Relaxed crystal structures

Y2Cl3 (C2/m), relaxed in r2SCAN:
{"group": "C2/m", "cell": {"a": 15.278, "b": 3.851, "c": 10.18, "beta": 118.43}, "sites": [["Y", "4i", 0.0884, 0, 0.4501], ["Y", "4i", 0.3627, 0, 0.2082], ["Cl", "4i", 0.1595, 0, 0.0083], ["Cl", "4i", 0.2714, 0, 0.3823], ["Cl", "4i", 0.4526, 0, 0.764]]}

YSb3S6 (P21/m), relaxed in r2SCAN:
{"group": "P2_1/m", "cell": {"a": 11.381, "b": 3.822, "c": 11.806, "beta": 99.43}, "sites": [["Y", "2e", 0.1836, 0.25, 0.0239], ["Sb", "2e", 0.3345, 0.25, 0.4116], ["Sb", "2e", 0.5848, 0.25, 0.1611], ["Sb", "2e", 0.9758, 0.25, 0.7121], ["S", "2e", 0.1181, 0.25, 0.4337], ["S", "2e", 0.2687, 0.25, 0.7955], ["S", "2e", 0.6269, 0.25, 0.448], ["S", "2e", 0.6256, 0.25, 0.9642], ["S", "2e", 0.7923, 0.25, 0.7948], ["S", "2e", 0.9587, 0.25, 0.1073]]}

YSb3S6 (P21/m), relaxed in r2SCAN:
{"group": "P2_1/m", "cell": {"a": 11.496, "b": 3.836, "c": 11.255, "beta": 91.17}, "sites": [["Y", "2e", 0.3472, 0.25, 0.5102], ["Sb", "2e", 0.0298, 0.25, 0.3151], ["Sb", "2e", 0.5479, 0.25, 0.1826], ["Sb", "2e", 0.8472, 0.25, 0.9663], ["S", "2e", 0.0437, 0.25, 0.8762], ["S", "2e", 0.5543, 0.25, 0.626], ["S", "2e", 0.369, 0.25, 0.9385], ["S", "2e", 0.8741, 0.25, 0.5619], ["S", "2e", 0.2082, 0.25, 0.1894], ["S", "2e", 0.714, 0.25, 0.3254]]}
